Relaxed structures from a DFT study of Re on Ga's site in GaN (P63mc)

They can include metastable forms and reference structures, such as a clean host or a free molecule. Learned potentials proposed many of the starting structures, and made any amorphous part.

A periodic cell (Ga149N150Re, charge +2, net moment 2 μB), relaxed in HSE06:
300
Lattice="15.9242 0 0 -7.9621 13.7908 0 0 0 15.534" pbc="T T T"
Ga 6.381 1.84 -0.001
Ga 9.542 1.84 -0.001
Ga 3.254 1.866 0.022
Ga 12.669 1.866 0.022
Ga -1.652 4.643 0.022
Ga 1.65 4.643 0.022
Ga 4.795 4.608 0
Ga 11.128 4.608 0
Ga -3.193 7.365 -0.001
Ga -0.001 7.367 0.003
Ga 3.192 7.365 -0.001
Ga -4.773 10.102 -0.001
Ga -1.591 10.114 -0.002
Ga 1.59 10.114 -0.002
Ga 4.772 10.102 -0.001
Ga 7.961 10.091 0
Ga -6.36 12.797 0.022
Ga 6.358 12.797 0.022
Ga -3.175 12.865 0.003
Ga -0.001 12.869 -0.002
Ga 3.174 12.865 0.003
N -0.001 1.839 1.875
N 6.369 1.839 1.949
N 9.554 1.839 1.949
N 7.961 4.597 1.949
N -3.186 7.355 1.949
N 3.185 7.355 1.949
N 6.369 7.355 1.949
N 9.554 7.355 1.949
N -4.779 10.113 1.949
N -1.594 10.113 1.95
N 1.592 10.113 1.95
N 4.777 10.113 1.949
N -0.001 12.872 1.95
N 3.187 1.841 1.954
N 12.736 1.841 1.954
N -1.596 4.598 1.954
N 1.595 4.598 1.954
N 4.776 4.596 1.95
N 11.147 4.596 1.95
N -0.001 7.354 1.952
N 7.961 10.114 1.95
N -6.371 12.868 1.954
N -3.186 12.872 1.952
N 3.185 12.872 1.952
N 6.37 12.868 1.954
Ga 1.638 0.893 2.608
Ga 4.794 0.913 2.599
Ga 7.961 0.917 2.59
Ga 11.129 0.913 2.599
Ga 14.285 0.893 2.608
Ga -0.001 3.731 2.608
Ga 3.196 3.684 2.605
Ga 6.373 3.679 2.591
Ga 9.55 3.679 2.591
Ga 12.727 3.684 2.605
Ga 4.78 6.438 2.591
Ga 7.961 6.436 2.589
Ga 11.143 6.438 2.591
Ga -1.596 6.453 2.599
Ga 1.595 6.453 2.599
Ga -3.184 9.195 2.59
Ga -0.001 9.199 2.591
Ga 3.182 9.195 2.59
Ga 6.368 9.19 2.591
Ga 9.555 9.19 2.591
Ga -4.764 11.94 2.599
Ga -1.589 11.949 2.59
Ga 1.588 11.949 2.591
Ga 4.763 11.94 2.599
Ga 7.961 11.938 2.605
N 1.586 0.922 4.535
N 4.775 0.919 4.543
N 7.961 0.919 4.54
N 11.148 0.919 4.543
N 14.337 0.922 4.535
N -0.001 3.671 4.535
N 3.183 3.677 4.546
N 6.369 3.677 4.54
N 9.554 3.677 4.54
N 12.739 3.677 4.546
N -1.592 6.434 4.543
N 1.591 6.434 4.543
N 4.776 6.435 4.54
N 7.961 6.436 4.539
N 11.147 6.435 4.54
N -3.186 9.194 4.54
N -0.001 9.193 4.54
N 3.184 9.194 4.54
N 6.369 9.194 4.54
N 9.554 9.194 4.54
N -4.779 11.953 4.543
N -1.593 11.952 4.54
N 1.592 11.952 4.54
N 4.778 11.953 4.543
N 7.961 11.953 4.546
Ga -0.001 1.839 5.19
Ga 3.19 1.841 5.186
Ga 6.372 1.84 5.18
Ga 9.551 1.84 5.18
Ga 12.733 1.841 5.186
Ga -1.598 4.601 5.186
Ga 1.597 4.601 5.186
Ga 4.782 4.6 5.181
Ga 7.961 4.598 5.178
Ga 11.141 4.6 5.181
Ga -3.188 7.357 5.18
Ga -0.001 7.359 5.182
Ga 3.187 7.357 5.18
Ga 6.37 7.354 5.178
Ga 9.553 7.354 5.178
Ga -4.778 10.11 5.18
Ga -1.593 10.113 5.178
Ga 1.592 10.113 5.178
Ga 4.776 10.11 5.18
Ga 7.961 10.107 5.181
Ga -6.369 12.865 5.186
Ga -3.182 12.869 5.182
Ga -0.001 12.871 5.178
Ga 3.181 12.869 5.182
Ga 6.368 12.865 5.186
N -0.001 1.839 7.137
N 3.182 1.838 7.134
N 6.369 1.839 7.13
N 9.554 1.839 7.13
N 12.741 1.838 7.134
N -1.591 4.596 7.134
N 1.59 4.596 7.134
N 4.777 4.597 7.131
N 7.961 4.597 7.129
N 11.146 4.597 7.131
N -3.186 7.355 7.13
N -0.001 7.355 7.131
N 3.184 7.355 7.13
N 6.369 7.355 7.129
N 9.554 7.355 7.129
N -4.778 10.113 7.13
N -1.593 10.113 7.129
N 1.592 10.113 7.129
N 4.777 10.113 7.13
N 7.961 10.113 7.131
N -6.37 12.873 7.134
N -3.185 12.871 7.131
N -0.001 12.871 7.129
N 3.184 12.871 7.131
N 6.369 12.873 7.134
Ga 1.594 0.918 7.77
Ga 4.781 0.918 7.765
Ga 7.961 0.918 7.764
Ga 11.142 0.918 7.765
Ga 14.328 0.918 7.77
Ga -0.001 3.68 7.77
Ga 3.188 3.679 7.765
Ga 6.371 3.678 7.765
Ga 9.552 3.678 7.765
Ga 12.735 3.679 7.765
Ga -1.594 6.44 7.765
Ga 1.592 6.44 7.765
Ga 4.778 6.437 7.765
Ga 7.961 6.436 7.764
Ga 11.145 6.437 7.765
Ga -3.185 9.194 7.764
Ga -0.001 9.196 7.764
Ga 3.183 9.194 7.764
Ga 6.368 9.192 7.765
Ga 9.554 9.192 7.765
Ga -4.774 11.949 7.765
Ga 4.773 11.949 7.765
Ga 7.961 11.948 7.765
Ga -1.591 11.951 7.764
Ga 1.59 11.951 7.764
N 1.593 0.919 9.732
N 4.778 0.919 9.719
N 7.961 0.919 9.718
N 11.145 0.919 9.719
N 14.33 0.919 9.732
N -0.001 3.678 9.732
N 3.186 3.678 9.721
N 6.369 3.677 9.718
N 9.553 3.677 9.718
N 12.737 3.678 9.721
N -1.593 6.437 9.719
N 1.592 6.437 9.719
N 4.777 6.436 9.718
N 7.961 6.436 9.717
N 11.146 6.436 9.718
N -3.185 9.194 9.718
N -0.001 9.194 9.718
N 3.184 9.194 9.718
N 6.369 9.193 9.718
N 9.554 9.193 9.718
N -4.777 11.951 9.719
N -1.593 11.952 9.718
N 1.591 11.952 9.718
N 4.775 11.951 9.719
N 7.961 11.95 9.721
Ga -0.001 1.839 10.337
Ga 3.195 1.842 10.343
Ga 6.373 1.84 10.35
Ga 9.55 1.84 10.35
Ga 12.728 1.842 10.343
Ga -1.602 4.605 10.343
Ga 1.6 4.605 10.343
Ga -3.189 7.358 10.35
Ga -0.001 7.359 10.349
Ga 3.187 7.358 10.35
Ga -4.777 10.109 10.35
Ga 4.776 10.109 10.35
Ga -6.368 12.86 10.343
Ga -3.182 12.869 10.349
Ga 3.18 12.869 10.349
Ga 6.366 12.86 10.343
Ga 4.783 4.6 10.35
Ga 7.961 4.598 10.351
Ga 11.14 4.6 10.35
Ga 6.37 7.354 10.351
Ga 9.552 7.354 10.351
Ga -1.593 10.113 10.351
Ga 1.591 10.113 10.351
Ga 7.961 10.106 10.35
Ga -0.001 12.871 10.351
N -0.001 1.839 12.335
N 3.19 1.842 12.311
N 6.37 1.84 12.306
N 9.553 1.84 12.306
N 12.732 1.842 12.311
N -1.599 4.601 12.311
N 1.597 4.601 12.311
N 4.778 4.597 12.307
N 7.961 4.597 12.306
N 11.145 4.597 12.307
N -3.187 7.355 12.306
N -0.001 7.355 12.307
N 3.186 7.355 12.306
N 6.37 7.355 12.306
N 9.553 7.355 12.306
N -4.778 10.112 12.306
N -1.593 10.113 12.306
N 1.592 10.113 12.306
N 4.777 10.112 12.306
N 7.961 10.112 12.307
N -6.37 12.864 12.311
N -3.185 12.871 12.307
N -0.001 12.871 12.306
N 3.184 12.871 12.307
N 6.368 12.864 12.311
Ga 1.615 0.906 12.868
Ga 4.79 0.914 12.934
Ga 7.961 0.917 12.937
Ga 11.133 0.914 12.934
Ga 14.308 0.906 12.868
Ga -0.001 3.704 12.868
Ga 3.195 3.684 12.936
Ga 6.373 3.678 12.939
Ga 9.55 3.678 12.939
Ga 12.728 3.684 12.936
Ga -1.596 6.45 12.934
Ga 1.594 6.45 12.934
Ga 4.779 6.439 12.939
Ga 7.961 6.436 12.94
Ga 11.143 6.439 12.939
Ga -3.184 9.195 12.937
Ga -0.001 9.198 12.939
Ga 3.182 9.195 12.937
Ga 6.368 9.19 12.939
Ga 9.555 9.19 12.939
Ga -4.767 11.943 12.934
Ga -1.589 11.95 12.939
Ga 1.588 11.95 12.939
Ga 4.766 11.943 12.934
Ga 7.961 11.939 12.936
N 1.58 0.926 14.906
N 4.778 0.915 14.893
N 7.961 0.916 14.892
N 11.145 0.915 14.893
N 14.343 0.926 14.906
N -0.001 3.663 14.906
N 3.185 3.678 14.896
N 6.369 3.675 14.894
N 9.553 3.675 14.894
N 12.738 3.678 14.896
N -1.59 6.439 14.893
N 1.588 6.439 14.893
N 4.775 6.437 14.894
N 7.961 6.436 14.894
N 11.148 6.437 14.894
N -3.183 9.195 14.892
N -0.001 9.194 14.894
N 3.181 9.195 14.892
N 6.367 9.194 14.894
N 9.556 9.194 14.894
N -4.773 11.953 14.893
N -1.593 11.952 14.894
N 1.592 11.952 14.894
N 4.772 11.953 14.893
N 7.961 11.951 14.896
Re -0.001 1.839 15.47
Ga 7.961 4.599 15.532
Ga 6.371 7.354 15.532
Ga 9.552 7.354 15.532

A periodic cell (Ga149N150Re, charge +1, net moment 1 μB), relaxed in HSE06:
300
Lattice="15.9242 0 0 -7.9621 13.7908 0 0 0 15.534" pbc="T T T"
Ga 6.382 1.841 0.001
Ga 9.541 1.841 0.001
Ga 3.252 1.861 0.025
Ga 12.671 1.861 0.025
Ga -1.614 4.62 0.018
Ga 1.613 4.62 0.018
Ga 4.786 4.605 0
Ga 7.962 4.6 -0.001
Ga 11.137 4.605 0
Ga -3.188 7.357 -0.001
Ga -0.001 7.358 0
Ga 3.186 7.357 -0.001
Ga -4.771 10.101 0
Ga -1.591 10.111 -0.001
Ga 1.59 10.111 -0.001
Ga 4.77 10.101 0
Ga 7.962 10.102 -0.001
Ga -6.35 12.812 0.018
Ga 6.349 12.812 0.018
Ga -3.175 12.867 0.002
Ga -0.001 12.869 -0.001
Ga 3.174 12.867 0.002
N 0 1.843 1.886
N 3.189 1.84 1.961
N 6.37 1.839 1.952
N 9.553 1.839 1.952
N 12.734 1.84 1.961
N -1.597 4.598 1.957
N 1.596 4.598 1.957
N 4.777 4.597 1.952
N 7.962 4.597 1.951
N 11.146 4.597 1.952
N -3.185 7.354 1.951
N -0.001 7.354 1.952
N 3.184 7.354 1.951
N 6.369 7.355 1.95
N 9.554 7.355 1.95
N -4.777 10.112 1.951
N -1.593 10.112 1.951
N 1.592 10.112 1.951
N 4.776 10.112 1.951
N 7.962 10.113 1.95
N -6.368 12.865 1.954
N -3.185 12.871 1.953
N -0.001 12.871 1.951
N 3.184 12.871 1.953
N 6.367 12.865 1.954
Ga 1.598 0.91 2.586
Ga 4.786 0.915 2.598
Ga 7.962 0.918 2.591
Ga 11.137 0.915 2.598
Ga 14.325 0.91 2.586
Ga -0.001 3.685 2.58
Ga 3.189 3.682 2.6
Ga 6.371 3.678 2.59
Ga 9.552 3.678 2.59
Ga 12.734 3.682 2.6
Ga -1.593 6.442 2.594
Ga 1.592 6.442 2.594
Ga 4.778 6.437 2.589
Ga 7.962 6.436 2.588
Ga 11.145 6.437 2.589
Ga -3.184 9.193 2.59
Ga -0.001 9.194 2.589
Ga 3.182 9.193 2.59
Ga 6.368 9.192 2.589
Ga 9.555 9.192 2.589
Ga -4.769 11.945 2.596
Ga -1.59 11.95 2.589
Ga 1.589 11.95 2.589
Ga 4.767 11.945 2.596
Ga 7.962 11.944 2.597
N 1.587 0.922 4.532
N 4.777 0.919 4.546
N 7.962 0.919 4.542
N 11.146 0.919 4.546
N 14.336 0.922 4.532
N -0.001 3.673 4.534
N 3.184 3.678 4.547
N 6.369 3.677 4.541
N 9.554 3.677 4.541
N 12.739 3.678 4.546
N -1.593 6.435 4.543
N 1.591 6.435 4.543
N 4.777 6.436 4.541
N 7.962 6.436 4.54
N 11.146 6.436 4.541
N -3.185 9.194 4.541
N -0.001 9.193 4.54
N 3.184 9.194 4.541
N 6.369 9.194 4.54
N 9.554 9.194 4.54
N -4.778 11.953 4.544
N -1.593 11.951 4.541
N 1.592 11.951 4.541
N 4.777 11.953 4.544
N 7.962 11.953 4.544
Ga -0.001 1.841 5.182
Ga 3.185 1.839 5.179
Ga 6.371 1.84 5.179
Ga 9.552 1.84 5.179
Ga 12.738 1.839 5.179
Ga -1.592 4.597 5.179
Ga 1.591 4.597 5.179
Ga 4.779 4.599 5.179
Ga 7.962 4.598 5.177
Ga 11.144 4.599 5.179
Ga -3.187 7.355 5.178
Ga -0.001 7.357 5.179
Ga 3.185 7.355 5.178
Ga 6.37 7.355 5.177
Ga 9.553 7.355 5.177
Ga -4.778 10.111 5.178
Ga -1.593 10.112 5.177
Ga 1.591 10.112 5.177
Ga 4.777 10.111 5.178
Ga 7.962 10.11 5.178
Ga -6.37 12.872 5.179
Ga -3.183 12.87 5.18
Ga -0.001 12.871 5.178
Ga 3.182 12.87 5.18
Ga 6.369 12.872 5.179
N -0.001 1.838 7.135
N 3.182 1.837 7.132
N 6.369 1.839 7.13
N 9.554 1.839 7.13
N 12.741 1.837 7.132
N -1.591 4.595 7.132
N 1.59 4.595 7.132
N 4.777 4.597 7.13
N 7.962 4.597 7.129
N 11.146 4.597 7.13
N -3.186 7.355 7.13
N -0.001 7.355 7.13
N 3.185 7.355 7.13
N 6.369 7.355 7.129
N 9.554 7.355 7.129
N -4.778 10.113 7.13
N -1.593 10.113 7.129
N 1.592 10.113 7.129
N 4.777 10.113 7.13
N 7.962 10.113 7.13
N -6.37 12.874 7.132
N -3.185 12.871 7.131
N -0.001 12.871 7.13
N 3.183 12.871 7.131
N 6.369 12.874 7.132
Ga 1.592 0.92 7.77
Ga 4.779 0.918 7.763
Ga 7.962 0.918 7.765
Ga 11.144 0.918 7.763
Ga 14.331 0.92 7.77
Ga -0.001 3.677 7.77
Ga 3.186 3.679 7.762
Ga 6.37 3.678 7.765
Ga 9.553 3.678 7.765
Ga 12.737 3.679 7.762
Ga -1.593 6.437 7.763
Ga 1.592 6.437 7.763
Ga 4.777 6.436 7.765
Ga 7.962 6.436 7.764
Ga 11.146 6.436 7.765
Ga -3.185 9.193 7.764
Ga -0.001 9.194 7.765
Ga 3.183 9.193 7.764
Ga 6.369 9.193 7.765
Ga 9.554 9.193 7.765
Ga 7.962 11.95 7.762
Ga -4.776 11.95 7.763
Ga -1.592 11.951 7.765
Ga 1.59 11.951 7.765
Ga 4.774 11.95 7.763
N 1.591 0.92 9.733
N 4.779 0.918 9.717
N 7.962 0.918 9.718
N 11.144 0.918 9.717
N 14.332 0.92 9.733
N -0.001 3.674 9.731
N 3.187 3.679 9.716
N 6.37 3.678 9.718
N 9.553 3.678 9.718
N 12.736 3.679 9.716
N -1.593 6.437 9.717
N 1.592 6.437 9.717
N 4.777 6.436 9.718
N 7.962 6.436 9.718
N 11.146 6.436 9.718
N -3.185 9.193 9.717
N -0.001 9.193 9.718
N 3.183 9.193 9.717
N 6.369 9.194 9.718
N 9.554 9.194 9.718
N 7.962 11.95 9.717
N -4.776 11.951 9.717
N -1.592 11.951 9.718
N 1.591 11.951 9.718
N 4.775 11.951 9.717
Ga 3.195 1.843 10.343
Ga 12.728 1.843 10.343
Ga -1.599 4.601 10.346
Ga 1.598 4.601 10.346
Ga -6.368 12.862 10.344
Ga 6.367 12.862 10.344
Ga -0.001 1.839 10.359
Ga 6.372 1.84 10.351
Ga 9.551 1.84 10.351
Ga 4.78 4.599 10.352
Ga 7.962 4.598 10.353
Ga 11.143 4.599 10.352
Ga -3.187 7.356 10.351
Ga -0.001 7.356 10.351
Ga 3.185 7.356 10.351
Ga 6.37 7.354 10.352
Ga 9.553 7.354 10.352
Ga -4.777 10.11 10.35
Ga -1.592 10.112 10.352
Ga 1.591 10.112 10.352
Ga 4.775 10.11 10.35
Ga 7.962 10.109 10.352
Ga -3.183 12.87 10.351
Ga -0.001 12.871 10.352
Ga 3.181 12.87 10.351
N 3.198 1.844 12.303
N 6.372 1.841 12.305
N 9.551 1.841 12.305
N 12.725 1.844 12.303
N -1.602 4.601 12.303
N 1.6 4.601 12.303
N 4.778 4.598 12.308
N 7.962 4.598 12.307
N 11.145 4.598 12.308
N -3.187 7.355 12.305
N -0.001 7.354 12.306
N 3.186 7.355 12.305
N 6.37 7.355 12.306
N 9.553 7.355 12.306
N -4.777 10.11 12.305
N -1.593 10.112 12.306
N 1.592 10.112 12.306
N 4.776 10.11 12.305
N 7.962 10.113 12.308
N -6.367 12.86 12.305
N -3.184 12.871 12.307
N -0.001 12.871 12.306
N 3.183 12.871 12.307
N 6.366 12.86 12.305
N -0.001 1.835 12.361
Ga 1.628 0.902 12.888
Ga 4.79 0.917 12.938
Ga 7.962 0.918 12.94
Ga 11.133 0.917 12.938
Ga 14.295 0.902 12.888
Ga -0.001 3.714 12.914
Ga 3.19 3.683 12.942
Ga 6.372 3.679 12.941
Ga 9.551 3.679 12.941
Ga 12.733 3.683 12.942
Ga -1.596 6.443 12.938
Ga 1.595 6.443 12.938
Ga 4.778 6.438 12.941
Ga 7.962 6.436 12.941
Ga 11.145 6.438 12.941
Ga -3.183 9.192 12.94
Ga -0.001 9.194 12.941
Ga 3.182 9.192 12.94
Ga 6.368 9.192 12.94
Ga 9.555 9.192 12.94
Ga -4.768 11.942 12.937
Ga -1.59 11.949 12.941
Ga 1.589 11.949 12.941
Ga 4.767 11.942 12.937
Ga 7.962 11.946 12.938
N 1.655 0.902 14.888
N 4.791 0.916 14.894
N 7.962 0.916 14.894
N 11.132 0.916 14.894
N 14.268 0.902 14.888
N 0 3.691 14.888
N 3.184 3.68 14.899
N 6.37 3.677 14.896
N 9.553 3.677 14.896
N 12.739 3.68 14.899
N -1.592 6.437 14.893
N 1.591 6.437 14.893
N 4.777 6.438 14.895
N 7.962 6.437 14.895
N 11.146 6.438 14.895
N -3.182 9.191 14.894
N -0.001 9.192 14.895
N 3.18 9.191 14.894
N 6.368 9.196 14.895
N 9.555 9.196 14.895
N -4.767 11.944 14.893
N -1.591 11.949 14.895
N 1.59 11.949 14.895
N 4.765 11.944 14.893
N 7.962 11.958 14.897
Re -0.001 1.758 15.378
Ga 6.37 7.355 15.532
Ga 9.553 7.355 15.532

A periodic cell (Ga149N150Re), relaxed in HSE06:
300
Lattice="15.9242 0 0 -7.9621 13.7908 0 0 0 15.534" pbc="T T T"
Ga 3.187 1.837 0.003
Ga 6.366 1.837 0.003
Ga -1.594 4.597 -0.001
Ga 11.147 4.597 -0.001
Ga -3.186 7.355 -0.001
Ga 3.184 7.356 -0.001
Ga 6.369 7.356 -0.001
Ga 1.592 10.113 -0.001
Ga 4.776 10.113 -0.001
Ga 7.961 10.113 -0.001
Ga -3.186 12.875 0.003
Ga 3.184 12.871 -0.001
Ga 6.369 12.871 -0.001
N -0.003 1.84 1.948
N 9.556 1.84 1.948
N 1.589 4.598 1.948
N 4.776 4.601 1.946
N 7.964 4.599 1.948
N -4.778 10.111 1.948
N -1.593 10.111 1.948
N -6.374 12.87 1.946
N 0.002 12.87 1.946
N 3.188 1.837 1.964
N 6.365 1.837 1.964
N 12.738 1.84 1.951
N -1.594 4.597 1.952
N 11.147 4.597 1.952
N -3.186 7.355 1.952
N -0.001 7.355 1.951
N 3.184 7.356 1.952
N 6.369 7.356 1.952
N 9.554 7.355 1.951
N 1.592 10.113 1.952
N 4.776 10.113 1.952
N 7.961 10.113 1.952
N -3.186 12.876 1.964
N 3.184 12.871 1.952
N 6.368 12.871 1.952
Ga 1.585 0.916 2.58
Ga 4.776 0.92 2.612
Ga 7.968 0.916 2.58
Ga 11.147 0.919 2.586
Ga 14.33 0.919 2.586
Ga -0.001 3.678 2.586
Ga 3.184 3.685 2.58
Ga 6.369 3.685 2.58
Ga 9.554 3.678 2.586
Ga 12.739 3.678 2.587
Ga -1.593 6.436 2.587
Ga 1.591 6.437 2.586
Ga 4.776 6.437 2.588
Ga 7.962 6.437 2.586
Ga 11.146 6.436 2.587
Ga -3.186 9.193 2.586
Ga 0 9.193 2.586
Ga 3.184 9.194 2.588
Ga 6.369 9.194 2.588
Ga 9.553 9.193 2.586
Ga -4.785 11.948 2.58
Ga -1.587 11.948 2.58
Ga 1.593 11.951 2.588
Ga 4.776 11.952 2.588
Ga 7.96 11.952 2.588
N 1.576 0.913 4.529
N 7.977 0.913 4.529
N 11.15 0.918 4.538
N 14.327 0.918 4.538
N -0.001 3.678 4.54
N 3.182 3.694 4.529
N 6.371 3.694 4.529
N 9.554 3.678 4.54
N 12.739 3.678 4.541
N -1.593 6.436 4.541
N 1.591 6.44 4.538
N 4.776 6.437 4.542
N 7.962 6.44 4.538
N 11.146 6.436 4.541
N -3.186 9.194 4.54
N 0.002 9.191 4.538
N 3.185 9.194 4.541
N 6.368 9.194 4.541
N 9.55 9.191 4.538
N -4.792 11.942 4.529
N -1.58 11.942 4.529
N 1.593 11.951 4.542
N 4.776 11.951 4.541
N 7.96 11.951 4.542
N 4.776 0.92 4.607
Ga -0.009 1.838 5.174
Ga 9.562 1.838 5.174
Ga 12.739 1.839 5.176
Ga 3.146 1.861 5.157
Ga 6.407 1.861 5.157
Ga -1.594 4.597 5.177
Ga 1.588 4.604 5.174
Ga 4.776 4.598 5.178
Ga 7.965 4.604 5.174
Ga 11.147 4.597 5.177
Ga -3.186 7.354 5.177
Ga -0.001 7.355 5.176
Ga 3.184 7.356 5.176
Ga 6.369 7.356 5.176
Ga 9.554 7.355 5.176
Ga -4.783 10.107 5.174
Ga -1.589 10.107 5.174
Ga 1.592 10.113 5.176
Ga 4.776 10.113 5.177
Ga 7.96 10.113 5.176
Ga -3.186 12.827 5.157
Ga -6.371 12.871 5.178
Ga 0 12.871 5.178
Ga 3.185 12.871 5.176
Ga 6.368 12.871 5.176
N -0.022 1.842 7.127
N 9.574 1.842 7.127
N 12.738 1.841 7.129
N 3.092 1.892 7.102
N 6.461 1.892 7.102
N -1.596 4.598 7.13
N 1.579 4.613 7.127
N 4.776 4.596 7.134
N 7.974 4.613 7.127
N 11.149 4.598 7.13
N -3.186 7.352 7.13
N -0.002 7.354 7.129
N 3.184 7.356 7.131
N 6.369 7.356 7.131
N 9.555 7.354 7.129
N -4.786 10.094 7.127
N -1.586 10.094 7.127
N 1.592 10.112 7.131
N 4.776 10.113 7.13
N 7.96 10.112 7.131
N -3.185 12.765 7.102
N -6.369 12.872 7.134
N -0.002 12.872 7.134
N 3.185 12.871 7.131
N 6.368 12.871 7.131
Re 4.777 0.919 7.558
Ga 1.552 0.92 7.783
Ga 8 0.92 7.783
Ga 11.155 0.919 7.768
Ga 14.322 0.919 7.768
Ga -0.005 3.68 7.766
Ga 3.164 3.711 7.783
Ga 6.389 3.711 7.783
Ga 9.558 3.68 7.766
Ga 12.739 3.678 7.766
Ga -1.594 6.435 7.766
Ga 1.588 6.444 7.768
Ga 4.776 6.439 7.767
Ga 7.965 6.444 7.768
Ga 11.147 6.435 7.766
Ga -3.186 9.189 7.766
Ga 0.004 9.187 7.768
Ga 3.185 9.195 7.767
Ga 6.368 9.195 7.767
Ga 9.549 9.187 7.768
Ga -4.797 11.918 7.783
Ga -1.574 11.918 7.783
Ga 1.594 11.951 7.767
Ga 4.776 11.951 7.767
Ga 7.959 11.951 7.767
N 1.584 0.918 9.727
N 4.776 0.92 9.683
N 7.968 0.918 9.727
N 11.147 0.92 9.721
N 14.329 0.92 9.721
N -0.002 3.678 9.72
N 3.181 3.685 9.727
N 6.371 3.685 9.727
N 9.554 3.678 9.72
N 12.738 3.678 9.719
N -1.593 6.436 9.719
N 1.591 6.437 9.721
N 4.776 6.437 9.72
N 7.962 6.437 9.721
N 11.146 6.436 9.719
N -3.186 9.193 9.72
N 0 9.193 9.721
N 3.184 9.194 9.72
N 6.369 9.194 9.72
N 9.553 9.193 9.721
N -4.783 11.946 9.727
N -1.589 11.946 9.727
N 1.592 11.952 9.72
N 4.776 11.952 9.72
N 7.96 11.952 9.72
Ga 3.197 1.832 10.337
Ga 6.356 1.831 10.337
Ga -3.186 12.886 10.337
Ga -0.003 1.841 10.361
Ga 9.556 1.841 10.361
Ga 12.738 1.839 10.357
Ga -1.594 4.598 10.355
Ga 1.589 4.598 10.361
Ga 4.776 4.598 10.361
Ga 7.964 4.598 10.361
Ga 11.147 4.597 10.355
Ga -3.186 7.354 10.355
Ga -0.001 7.355 10.357
Ga 3.184 7.356 10.356
Ga 6.369 7.356 10.356
Ga 9.554 7.355 10.357
Ga -4.778 10.11 10.361
Ga -1.594 10.11 10.361
Ga 1.592 10.113 10.356
Ga 4.776 10.113 10.356
Ga 7.961 10.113 10.356
Ga -6.371 12.871 10.361
Ga 0 12.871 10.361
Ga 3.184 12.871 10.356
Ga 6.368 12.871 10.356
N -0.002 1.84 12.312
N 3.185 1.839 12.303
N 6.368 1.838 12.303
N 9.555 1.84 12.312
N 12.738 1.839 12.31
N -1.594 4.597 12.308
N 1.59 4.598 12.312
N 4.776 4.598 12.313
N 7.962 4.598 12.312
N 11.147 4.597 12.308
N -3.186 7.355 12.308
N -0.001 7.355 12.31
N 3.184 7.356 12.309
N 6.369 7.356 12.309
N 9.554 7.355 12.31
N -4.778 10.112 12.312
N -1.593 10.112 12.312
N 1.592 10.113 12.309
N 4.776 10.113 12.309
N 7.961 10.113 12.309
N -6.371 12.871 12.313
N -3.186 12.872 12.303
N 0 12.871 12.313
N 3.184 12.871 12.309
N 6.368 12.871 12.309
Ga 1.595 0.922 12.942
Ga 4.776 0.92 12.94
Ga 7.958 0.922 12.942
Ga 11.146 0.919 12.945
Ga 14.33 0.919 12.945
Ga -0.002 3.678 12.945
Ga 3.184 3.674 12.942
Ga 6.369 3.674 12.942
Ga 9.555 3.678 12.945
Ga 12.738 3.678 12.944
Ga -1.594 6.436 12.944
Ga 1.592 6.436 12.945
Ga 4.776 6.436 12.944
Ga 7.961 6.436 12.945
Ga 11.146 6.436 12.944
Ga -3.186 9.192 12.945
Ga 0 9.194 12.945
Ga 3.184 9.194 12.944
Ga 6.369 9.194 12.944
Ga 9.553 9.194 12.945
Ga -4.775 11.954 12.942
Ga -1.597 11.954 12.942
Ga 1.592 11.952 12.944
Ga 4.776 11.952 12.944
Ga 7.961 11.952 12.944
N 1.593 0.921 14.899
N 4.776 0.92 14.898
N 7.96 0.921 14.898
N 11.147 0.919 14.897
N 14.33 0.919 14.897
N -0.002 3.678 14.897
N 3.184 3.676 14.899
N 6.369 3.676 14.898
N 9.555 3.678 14.897
N 12.739 3.678 14.897
N -1.593 6.436 14.897
N 1.592 6.437 14.897
N 4.776 6.437 14.896
N 7.961 6.437 14.897
N 11.146 6.436 14.897
N -3.186 9.192 14.897
N 0 9.194 14.897
N 3.184 9.194 14.897
N 6.369 9.194 14.897
N 9.553 9.194 14.897
N -4.776 11.953 14.898
N -1.595 11.953 14.899
N 1.593 11.951 14.896
N 4.776 11.952 14.897
N 7.96 11.951 14.896
Ga -0.002 1.839 15.53
Ga 9.554 1.839 15.53
Ga 12.739 1.839 15.532
Ga 1.591 4.597 15.53
Ga 4.776 4.598 15.528
Ga 7.962 4.597 15.53
Ga -0.001 7.355 15.532
Ga 9.554 7.355 15.532
Ga -4.778 10.113 15.53
Ga -1.593 10.113 15.53
Ga -6.372 12.871 15.528
Ga 0 12.871 15.528
